Relaxed structures from a DFT study of the reaction As (adatom) + Si (top layer) → As (top layer) + Si (adatom) (incorporation of an adatom) on clean Si(001)-2×1

They can include metastable forms and reference structures, such as a clean host or a free molecule. Learned potentials proposed many of the starting structures, and made any amorphous part.

A slab (AsH32Si112, net moment 1 μB), relaxed in r2SCAN+rVV10 with the first 64 atoms held:
145
Lattice="15.3748 0 0 0 15.3748 0 0 0 22.5" pbc="T T F"
H 1.922 0.789 6
H 5.766 0.789 6
H 9.609 0.789 6
H 13.453 0.789 6
H 1.922 3.055 6
H 5.766 3.055 6
H 9.609 3.055 6
H 13.453 3.055 6
H 1.922 4.633 6
H 5.766 4.633 6
H 9.609 4.633 6
H 13.453 4.633 6
H 1.922 6.899 6
H 5.766 6.899 6
H 9.609 6.899 6
H 13.453 6.899 6
H 1.922 8.476 6
H 5.766 8.476 6
H 9.609 8.476 6
H 13.453 8.476 6
H 1.922 10.742 6
H 5.766 10.742 6
H 9.609 10.742 6
H 13.453 10.742 6
H 1.922 12.32 6
H 5.766 12.32 6
H 9.609 12.32 6
H 13.453 12.32 6
H 1.922 14.586 6
H 5.766 14.586 6
H 9.609 14.586 6
H 13.453 14.586 6
Si 1.922 1.922 6.968
Si 5.766 1.922 6.968
Si 9.609 1.922 6.968
Si 13.453 1.922 6.968
Si 1.922 5.766 6.968
Si 5.766 5.766 6.968
Si 9.609 5.766 6.968
Si 13.453 5.766 6.968
Si 1.922 9.609 6.968
Si 5.766 9.609 6.968
Si 9.609 9.609 6.968
Si 13.453 9.609 6.968
Si 1.922 13.453 6.968
Si 5.766 13.453 6.968
Si 9.609 13.453 6.968
Si 13.453 13.453 6.968
Si 0 1.922 8.327
Si 3.844 1.922 8.327
Si 7.687 1.922 8.327
Si 11.531 1.922 8.327
Si 0 5.766 8.327
Si 3.844 5.766 8.327
Si 7.687 5.766 8.327
Si 11.531 5.766 8.327
Si 0 9.609 8.327
Si 3.844 9.609 8.327
Si 7.687 9.609 8.327
Si 11.531 9.609 8.327
Si 0 13.453 8.327
Si 3.844 13.453 8.327
Si 7.687 13.453 8.327
Si 11.531 13.453 8.327
Si 3.87 0.003 9.692
Si 7.627 0.001 9.684
Si 15.318 -0.001 9.68
Si 3.906 3.842 9.681
Si 7.661 3.842 9.68
Si 11.581 3.844 9.685
Si 15.358 3.842 9.684
Si 3.857 7.69 9.677
Si 7.637 7.685 9.686
Si 11.556 7.686 9.68
Si 15.321 7.693 9.672
Si 3.902 11.533 9.68
Si 7.674 11.531 9.691
Si 11.585 11.53 9.692
Si 15.347 11.529 9.693
Si 11.549 15.373 9.681
Si 1.896 0.001 10.94
Si 1.953 3.843 10.94
Si 9.62 3.84 10.942
Si 1.893 7.691 10.939
Si 9.598 7.668 10.949
Si 1.948 11.532 10.94
Si 9.585 15.369 10.939
Si 9.635 11.521 10.968
Si 5.789 3.846 11.142
Si 13.476 3.845 11.134
Si 5.734 7.698 11.12
Si 13.441 7.709 11.119
Si 5.789 11.544 11.135
Si 13.428 15.365 11.133
Si 5.75 0.015 11.159
Si 13.465 11.52 11.162
Si 1.929 1.922 12.269
Si 9.58 1.921 12.252
Si 9.608 5.745 12.271
Si 1.925 5.768 12.263
Si 1.914 9.612 12.269
Si 9.642 9.581 12.273
Si 1.918 13.454 12.266
Si 9.598 13.455 12.284
Si 13.473 1.914 12.534
Si 5.748 5.786 12.524
Si 13.486 5.791 12.501
Si 5.744 9.617 12.527
Si 5.794 1.94 12.581
Si 13.425 9.594 12.58
Si 5.765 13.46 12.557
Si 13.449 13.453 12.557
Si 11.42 1.909 13.747
Si 7.784 5.816 13.739
Si 11.459 5.755 13.719
Si 7.79 9.532 13.73
Si 0.113 1.809 13.806
Si 7.852 1.876 13.83
Si 3.746 2.038 13.809
Si 3.737 5.668 13.795
Si 0.11 5.88 13.793
Si 0.097 9.497 13.805
Si 11.384 9.599 13.849
Si 3.731 9.726 13.803
Si 11.421 13.334 13.817
Si 3.733 13.353 13.802
Si 0.106 13.56 13.804
Si 7.785 13.571 13.825
Si 2.854 0.009 14.539
Si 0.986 3.848 14.529
Si 2.849 7.695 14.533
Si 0.983 11.526 14.537
Si 8.68 11.537 14.542
Si 10.478 15.323 14.572
Si 8.335 3.9 15.002
Si 10.925 3.85 14.957
Si 10.702 7.606 14.971
As 8.271 7.683 15.198
Si 10.891 11.49 15.208
Si 8.266 0.025 15.287
Si 3.209 3.855 15.257
Si 0.628 7.686 15.264
Si 3.208 11.539 15.262
Si 0.63 15.372 15.267
Si 9.697 4.936 16.558
